Relaxed point defects in Cd4Se3Te2Zn (R3m)

Each is one defect in a periodic cell, named by the atoms that it adds and removes. Nearby atoms may have rearranged, and its site needn't be the most stable one. Unless it was free, the lattice is the bulk crystal's, which may come from another functional.

One Zn vacancy (Cd64Se48Te32Zn15, charge -2), relaxed in r2SCAN:
159
Lattice="-17.5713 0 0 -8.7857 -15.2172 0 -8.7857 5.0724 17.961" pbc="T T T"
Se -24.161 -11.407 2.633
Se -19.769 -11.41 2.623
Se -15.374 -11.411 2.623
Se -10.982 -11.408 2.632
Se -21.959 -7.606 2.626
Se -17.569 -7.603 2.622
Se -13.181 -7.608 2.627
Se -8.784 -7.605 2.641
Se -19.769 -3.801 2.629
Se -15.373 -3.802 2.629
Se -10.981 -3.801 2.641
Se -6.589 -3.801 2.64
Se -17.572 0.003 2.621
Se -13.176 0.002 2.631
Se -8.786 0.008 2.626
Se -4.396 0.003 2.63
Cd -26.358 -12.678 3.462
Cd -21.957 -12.674 3.466
Cd -17.572 -12.667 3.469
Cd -13.187 -12.675 3.465
Cd -24.152 -8.873 3.486
Cd -19.757 -8.879 3.469
Cd -15.385 -8.881 3.47
Cd -10.989 -8.874 3.485
Cd -21.961 -5.076 3.486
Cd -17.572 -5.079 3.464
Cd -13.182 -5.077 3.484
Cd -8.785 -5.07 3.503
Cd -19.771 -1.266 3.46
Cd -15.375 -1.266 3.46
Cd -10.978 -1.26 3.486
Cd -6.595 -1.26 3.485
Se -26.355 -12.678 6.121
Se -21.963 -12.678 6.132
Se -17.571 -12.68 6.137
Se -13.179 -12.677 6.131
Se -24.159 -8.869 6.144
Se -19.768 -8.873 6.137
Se -15.374 -8.873 6.137
Se -10.982 -8.869 6.143
Se -21.968 -5.072 6.144
Se -17.573 -5.07 6.13
Se -13.176 -5.072 6.142
Se -19.769 -1.264 6.12
Se -15.376 -1.266 6.12
Se -10.977 -1.268 6.144
Se -6.594 -1.267 6.143
Se -8.786 -5.07 6.154
Cd -26.358 -10.144 6.995
Cd -21.966 -10.144 6.997
Cd -17.572 -10.143 6.989
Cd -13.177 -10.142 6.997
Cd -24.165 -6.337 7.042
Cd -19.77 -6.337 6.997
Cd -15.376 -6.337 6.996
Cd -10.98 -6.337 7.039
Cd -21.964 -2.534 6.993
Cd -17.574 -2.532 6.974
Cd -13.181 -2.534 6.994
Cd -8.786 -2.539 7.043
Cd -19.766 1.27 6.975
Cd -15.377 1.268 6.977
Cd -10.983 1.267 6.997
Cd -6.588 1.269 6.995
Se -26.358 -10.144 9.638
Se -21.962 -2.529 9.637
Se -17.575 -2.53 9.631
Se -13.184 -2.531 9.638
Se -19.765 1.275 9.632
Se -15.375 1.27 9.633
Se -21.969 -10.138 9.652
Se -17.573 -10.141 9.65
Se -13.178 -10.135 9.651
Se -24.179 -6.327 9.673
Se -19.777 -6.336 9.652
Se -15.375 -6.335 9.651
Se -10.971 -6.328 9.671
Se -8.787 -2.553 9.675
Se -10.979 1.266 9.652
Se -6.59 1.269 9.651
Cd -28.546 -11.408 10.517
Cd -24.173 -11.411 10.516
Cd -19.777 -11.415 10.517
Cd -15.37 -11.413 10.518
Cd -21.996 -7.592 10.541
Cd -17.577 -7.598 10.518
Cd -13.157 -7.589 10.541
Cd -19.776 -3.793 10.515
Cd -15.375 -3.792 10.515
Cd -21.958 -0.003 10.513
Cd -17.572 0.003 10.506
Cd -13.184 -0.006 10.519
Cd -8.785 -0.03 10.538
Cd -26.363 -7.629 10.644
Cd -24.139 -3.791 10.645
Cd -11.007 -3.791 10.645
Te -28.553 -11.413 13.347
Te -24.153 -11.421 13.345
Te -19.759 -3.799 13.345
Te -15.389 -3.797 13.345
Te -21.948 0.015 13.345
Te -17.566 0.004 13.341
Te -13.172 0.007 13.348
Te -19.765 -11.411 13.352
Te -15.374 -11.407 13.354
Te -21.986 -7.598 13.363
Te -17.575 -7.604 13.354
Te -13.161 -7.59 13.365
Te -26.356 -7.488 13.412
Te -28.459 -3.869 13.412
Te -24.247 -3.853 13.412
Te -8.776 -0.023 13.361
Zn -24.268 -8.861 14.133
Zn -28.449 -8.846 14.134
Zn -22.03 -5.001 14.135
Zn -13.12 -4.987 14.139
Zn -24.112 -1.362 14.136
Zn -10.998 -1.374 14.134
Zn -19.799 -8.861 14.172
Zn -15.35 -8.853 14.172
Zn -17.578 -5.058 14.186
Zn -19.764 -1.269 14.181
Zn -15.365 -1.262 14.178
Zn -21.953 2.538 14.185
Zn -17.568 2.541 14.177
Zn -13.184 2.53 14.184
Zn -8.783 2.504 14.167
Te -26.357 -5.069 16.569
Te -32.949 -8.869 16.822
Te -19.771 -8.872 16.822
Te -28.553 -8.828 16.811
Te -24.165 -8.833 16.81
Te -30.718 -5.085 16.815
Te -21.999 -5.086 16.812
Te -17.575 -5.074 16.834
Te -28.514 -1.286 16.811
Te -24.188 -1.283 16.813
Te -19.776 -1.266 16.831
Te -15.363 -1.265 16.83
Te -26.356 2.541 16.818
Te -21.972 2.548 16.833
Te -13.171 2.544 16.831
Te -17.573 2.555 16.829
Cd -30.726 -10.118 17.933
Cd -26.361 -10.098 17.922
Cd -21.996 -10.123 17.932
Cd -17.575 -10.142 17.927
Cd -24.306 -6.255 17.915
Cd -19.801 -6.325 17.935
Cd -15.349 -6.322 17.935
Cd -28.412 -6.25 17.915
Cd -26.352 -2.7 17.914
Cd -21.999 -2.553 17.924
Cd -30.713 -2.549 17.922
Cd -17.571 -2.531 17.947
Cd -24.166 1.24 17.932
Cd -10.978 1.239 17.931
Cd -19.771 1.275 17.947
Cd -15.376 1.276 17.946
